Relaxed surfaces of InNd2Ni2 (P4/mbm)

Miller indices refer to the conventional cell with roughly a = 7.5 Å, c = 3.8 Å. A slab's termination, or an adsorbate's site, needn't be the most stable one. Unless it was free, the lattice is the bulk crystal's, which may come from another functional.

A (201) slab (8 In, 16 Nd and 16 Ni atoms), relaxed in r2SCAN:
40
Lattice="7.5078 0 0 0 10.7047 0 0 0 24.7857" pbc="T T F"
Nd 5.068 0.512 8.018
Nd 6.194 5.864 8.018
Ni 4.835 3.356 8.103
Ni 6.427 8.709 8.103
In 7.498 2.777 8.492
In 3.764 8.129 8.492
Nd 2.465 5.057 8.75
Nd 1.289 10.409 8.75
Ni 2.91 2.163 8.987
Ni 0.844 7.516 8.987
Ni 6.624 0.706 10.292
Ni 4.637 6.058 10.292
Nd 5.066 3.148 10.766
Nd 6.196 8.501 10.766
In 3.738 0.066 10.938
In 0.016 5.418 10.938
Nd 1.389 2.382 11.472
Nd 2.365 7.734 11.472
Ni 2.852 4.868 11.557
Ni 0.901 10.22 11.557
Ni 6.606 3.377 13.229
Ni 4.655 8.73 13.229
Nd 6.118 0.511 13.314
Nd 5.143 5.863 13.314
In 3.77 2.827 13.848
In 7.492 8.179 13.848
Nd 1.312 5.097 14.02
Nd 2.442 10.449 14.02
Ni 0.883 2.187 14.494
Ni 2.87 7.539 14.494
Ni 4.598 0.729 15.799
Ni 6.664 6.082 15.799
Nd 6.219 3.188 16.036
Nd 5.043 8.54 16.036
In 0.01 0.116 16.293
In 3.744 5.468 16.293
Ni 1.081 4.889 16.682
Ni 2.673 10.241 16.682
Nd 2.44 2.381 16.768
Nd 1.314 7.733 16.768

A (211) slab (20 In, 40 Nd and 40 Ni atoms), relaxed in r2SCAN:
100
Lattice="10.7047 0 0 5.4389 15.9409 0 0 0 28.1226" pbc="T T F"
In 15.999 15.924 8.042
Nd 10.495 6.923 8.702
Nd 13.089 14.827 8.705
Ni 7.567 7.188 8.898
Nd 7.683 13.788 8.911
Ni 10.191 15.144 8.89
In 8.076 4.488 9.046
Nd 4.991 5.842 8.978
Ni 5.93 11.361 9.046
Nd 11.135 3.077 9.092
Ni 3.287 3.431 9.068
Nd 13.839 11.025 9.137
In 10.742 12.421 9.066
Ni 8.721 1.573 9.304
Ni 4.794 13.469 9.305
Nd 5.795 2.039 9.466
Ni 2.007 5.356 9.521
Ni 11.263 9.753 9.491
Nd 8.464 9.978 9.519
In 2.723 0.887 10.043
In 5.445 8.865 10.126
Ni 7.486 0.325 11.066
Ni 6.056 4.303 11.071
Nd 13.115 7.747 11.105
Ni 10.218 8.26 11.091
Ni 8.757 12.273 11.101
Nd 15.814 15.717 11.191
In 10.798 5.344 11.546
Nd 7.736 6.76 11.497
In 13.524 13.291 11.539
Nd 10.466 14.735 11.478
Nd 3.169 3.907 11.704
Nd 5.862 11.909 11.669
Ni 7.558 14.316 11.735
Ni 11.372 2.458 11.847
Ni 4.822 6.348 11.752
Ni 14.088 10.414 11.847
Nd 8.517 2.917 11.974
Nd 11.225 10.902 12.034
In 5.505 1.797 12.801
In 8.188 9.786 12.84
Nd 2.395 0.665 13.584
Nd 5.102 8.641 13.589
Ni 12.901 9.156 13.625
Ni 10.176 1.209 13.657
Ni 8.787 5.187 13.762
Ni 11.499 13.157 13.788
Nd 10.452 7.606 14.001
Nd 13.181 15.553 14.001
Nd 5.865 4.856 14.121
In 2.806 6.231 14.061
Nd 8.574 12.85 14.122
In 5.526 14.201 14.061
Ni 10.256 15.246 14.334
Ni 7.53 7.275 14.361
Ni 3.416 3.306 14.497
Nd 11.215 3.821 14.534
Ni 6.141 11.253 14.466
Nd 13.921 11.797 14.538
In 8.129 2.676 15.282
In 10.812 10.665 15.322
Nd 5.092 1.56 16.089
Nd 7.8 9.545 16.148
Ni 2.229 2.048 16.275
Ni 4.945 10.004 16.276
Ni 11.495 6.114 16.37
Nd 13.148 8.555 16.419
Ni 14.197 14.087 16.388
Nd 10.455 0.553 16.454
Nd 8.58 5.702 16.626
In 5.519 7.118 16.576
Nd 11.29 13.668 16.645
In 8.231 15.111 16.583
Nd 5.942 12.686 16.932
Ni 7.56 0.189 17.021
Ni 6.099 4.202 17.031
Nd 3.202 4.715 17.018
Ni 10.26 8.159 17.052
Ni 8.83 12.137 17.056
In 10.871 3.597 17.996
In 13.594 11.575 18.079
Nd 7.852 2.484 18.603
Ni 5.054 2.709 18.632
Ni 3.605 7.106 18.602
Nd 10.521 10.423 18.656
Ni 7.596 10.889 18.819
Ni 6.257 14.934 18.818
Nd 2.478 1.437 18.986
Nd 5.182 9.385 19.03
In 5.575 0.041 19.057
Ni 10.387 1.101 19.077
Nd 11.326 6.62 19.145
In 8.24 7.974 19.076
Ni 13.03 9.031 19.055
Ni 8.749 5.274 19.225
Ni 11.565 13.259 19.232
Nd 14.072 14.615 19.211
Nd 5.822 5.539 19.421
Nd 8.667 13.576 19.418
In 5.757 12.478 20.081

A (110) slab (6 In, 12 Nd and 12 Ni atoms), relaxed in r2SCAN with the first 12 atoms held:
30
Lattice="3.8152 0 0 0 10.6177 0 0 0 30.7816" pbc="T T F"
Ni 0 7.963 12.404
Nd 1.908 2.654 13.069
In 0 0 13.83
In 0 5.309 13.83
Nd 1.908 7.963 14.591
Ni 0 2.654 15.256
Nd 1.908 0.761 16.484
Nd 1.908 4.548 16.484
Ni 0 6.735 16.484
Ni 0 9.192 16.484
Ni 0 2.654 17.713
Nd 1.908 7.963 18.378
Nd 1.908 7.963 7.851
In 0 5.367 8.649
In 0 10.56 8.649
Nd 1.908 2.654 9.247
Ni 0 7.963 9.783
Ni 0 1.445 11.048
Ni 0 3.864 11.048
Nd 1.908 6.09 11.227
Nd 1.908 9.836 11.227
In 0 5.361 19.194
In 0 10.566 19.194
Nd 1.908 2.654 19.843
Ni 0 7.963 20.511
Ni 0 1.462 21.496
Ni 0 3.847 21.496
Nd 1.908 6.013 21.88
Nd 1.908 9.913 21.88
Ni 0 7.963 22.792

A (301) slab (10 In, 20 Nd and 20 Ni atoms), relaxed in r2SCAN:
50
Lattice="7.5078 0 0 0 13.6882 0 0 0 26.3892" pbc="T T F"
Ni 4.917 10.107 8.262
Nd 2.647 11.827 8.455
Nd 5.046 7.365 8.627
In 0.024 9.694 8.716
Ni 6.403 4.856 9.099
Ni 2.849 9.201 9.237
Nd 6.153 2.021 9.546
Nd 1.263 6.688 9.48
In 3.733 4.371 9.578
Ni 4.813 13.145 9.958
Ni 0.82 3.889 10.187
Nd 2.435 1.451 10.484
In 7.506 12.701 10.464
Nd 5.046 10.431 10.845
Ni 6.584 7.966 10.852
Ni 2.807 12.391 11.126
In 3.71 7.473 11.577
Nd 6.157 5.192 11.742
Nd 1.386 9.881 11.661
Ni 4.627 2.729 11.75
Ni 0.884 7.049 12.267
In 7.48 2.243 12.489
Nd 2.341 4.581 12.59
Nd 5.061 13.633 12.738
Ni 6.636 11.212 13.115
Ni 2.882 1.751 13.274
Nd 1.307 13.018 13.652
Nd 6.095 8.382 13.799
In 3.726 10.72 13.901
Ni 4.638 5.915 14.122
Nd 2.403 7.771 14.648
Ni 0.874 10.235 14.639
Nd 5.14 3.083 14.728
In 7.464 5.491 14.812
Ni 6.561 0.572 15.264
Nd 1.292 2.532 15.545
Ni 2.83 4.998 15.537
In 3.752 0.263 15.925
Nd 6.189 11.512 15.905
Ni 4.574 9.075 16.202
Ni 1.059 13.507 16.432
In 7.487 8.592 16.811
Nd 2.399 10.942 16.843
Nd 5.016 6.276 16.909
Ni 6.603 3.762 17.152
Ni 2.649 8.108 17.29
In 3.778 3.27 17.673
Nd 1.292 5.599 17.763
Nd 6.401 1.137 17.934
Ni 1.163 2.857 18.127
